Relaxed structures: V6RuCo

A uniaxial stress strained V6RuCo along [001]. Positive strain is tensile. The atoms and the rest of the lattice relaxed, so that the only stress is the imposed one.

V6RuCo (Pm-3), relaxed in PBEsol (VASP):
{"group": "Pm-3", "cell": {"a": 4.659}, "sites": [["Co", "1a", 0, 0, 0], ["Ru", "1b", 0.5, 0.5, 0.5], ["V", "6f", 0, 0.5, 0.247]]}

V6RuCo (Pm-3), -1% uniaxial strain along [001], relaxed in r2SCAN (VASP):
{"group": "Pmmm", "cell": {"a": 4.644, "b": 4.702, "c": 4.702}, "sites": [["Co", "1a", 0, 0, 0], ["Ru", "1h", 0.5, 0.5, 0.5], ["V", "2j", 0.2472, 0, 0.5], ["V", "2o", 0.5, 0.247, 0], ["V", "2r", 0, 0.5, 0.2467]]}

V6RuCo (Pm-3), -1% uniaxial strain along [001], relaxed in PBEsol (VASP):
{"group": "Pmmm", "cell": {"a": 4.612, "b": 4.671, "c": 4.671}, "sites": [["Co", "1a", 0, 0, 0], ["Ru", "1h", 0.5, 0.5, 0.5], ["V", "2j", 0.2472, 0, 0.5], ["V", "2o", 0.5, 0.247, 0], ["V", "2r", 0, 0.5, 0.2466]]}

V6RuCo (Pm-3), -0.5% uniaxial strain along [001], relaxed in r2SCAN (VASP):
{"group": "Pmmm", "cell": {"a": 4.667, "b": 4.696, "c": 4.696}, "sites": [["Co", "1a", 0, 0, 0], ["Ru", "1h", 0.5, 0.5, 0.5], ["V", "2j", 0.2471, 0, 0.5], ["V", "2o", 0.5, 0.247, 0], ["V", "2r", 0, 0.5, 0.2469]]}

V6RuCo (Pm-3), -0.5% uniaxial strain along [001], relaxed in PBEsol (VASP):
{"group": "Pmmm", "cell": {"a": 4.636, "b": 4.665, "c": 4.665}, "sites": [["Co", "1a", 0, 0, 0], ["Ru", "1h", 0.5, 0.5, 0.5], ["V", "2k", 0.2471, 0.5, 0], ["V", "2n", 0, 0.2468, 0.5], ["V", "2s", 0.5, 0, 0.247]]}

V6RuCo (Pm-3), +0.5% uniaxial strain along [001], relaxed in r2SCAN (VASP):
{"group": "Pmmm", "cell": {"a": 4.685, "b": 4.685, "c": 4.714}, "sites": [["Co", "1a", 0, 0, 0], ["Ru", "1h", 0.5, 0.5, 0.5], ["V", "2j", 0.247, 0, 0.5], ["V", "2o", 0.5, 0.2472, 0], ["V", "2r", 0, 0.5, 0.2469]]}

V6RuCo (Pm-3), +0.5% uniaxial strain along [001], relaxed in PBEsol (VASP):
{"group": "Pmmm", "cell": {"a": 4.653, "b": 4.653, "c": 4.682}, "sites": [["Co", "1a", 0, 0, 0], ["Ru", "1h", 0.5, 0.5, 0.5], ["V", "2j", 0.247, 0, 0.5], ["V", "2o", 0.5, 0.2472, 0], ["V", "2r", 0, 0.5, 0.2469]]}

V6RuCo (Pm-3), +1% uniaxial strain along [001], relaxed in r2SCAN (VASP):
{"group": "Pmmm", "cell": {"a": 4.679, "b": 4.679, "c": 4.737}, "sites": [["Co", "1a", 0, 0, 0], ["Ru", "1h", 0.5, 0.5, 0.5], ["V", "2j", 0.247, 0, 0.5], ["V", "2o", 0.5, 0.2473, 0], ["V", "2r", 0, 0.5, 0.2468]]}

V6RuCo (Pm-3), +1% uniaxial strain along [001], relaxed in PBEsol (VASP):
{"group": "Pmmm", "cell": {"a": 4.647, "b": 4.648, "c": 4.705}, "sites": [["Co", "1a", 0, 0, 0], ["Ru", "1h", 0.5, 0.5, 0.5], ["V", "2j", 0.2469, 0, 0.5], ["V", "2o", 0.5, 0.2473, 0], ["V", "2r", 0, 0.5, 0.2468]]}

V6RuCo (Pm-3), +1% uniaxial strain along [001], other dimensions held, relaxed in r2SCAN (VASP):
{"group": "Pmmm", "cell": {"a": 4.691, "b": 4.691, "c": 4.737}, "sites": [["Co", "1a", 0, 0, 0], ["Ru", "1h", 0.5, 0.5, 0.5], ["V", "2j", 0.2471, 0, 0.5], ["V", "2o", 0.5, 0.2473, 0], ["V", "2r", 0, 0.5, 0.2469]]}

V6RuCo (Pm-3), +1% uniaxial strain along [001], other dimensions held, relaxed in PBEsol (VASP):
{"group": "Pmmm", "cell": {"a": 4.659, "b": 4.659, "c": 4.705}, "sites": [["Co", "1a", 0, 0, 0], ["Ru", "1h", 0.5, 0.5, 0.5], ["V", "2j", 0.247, 0, 0.5], ["V", "2o", 0.5, 0.2473, 0], ["V", "2r", 0, 0.5, 0.2469]]}
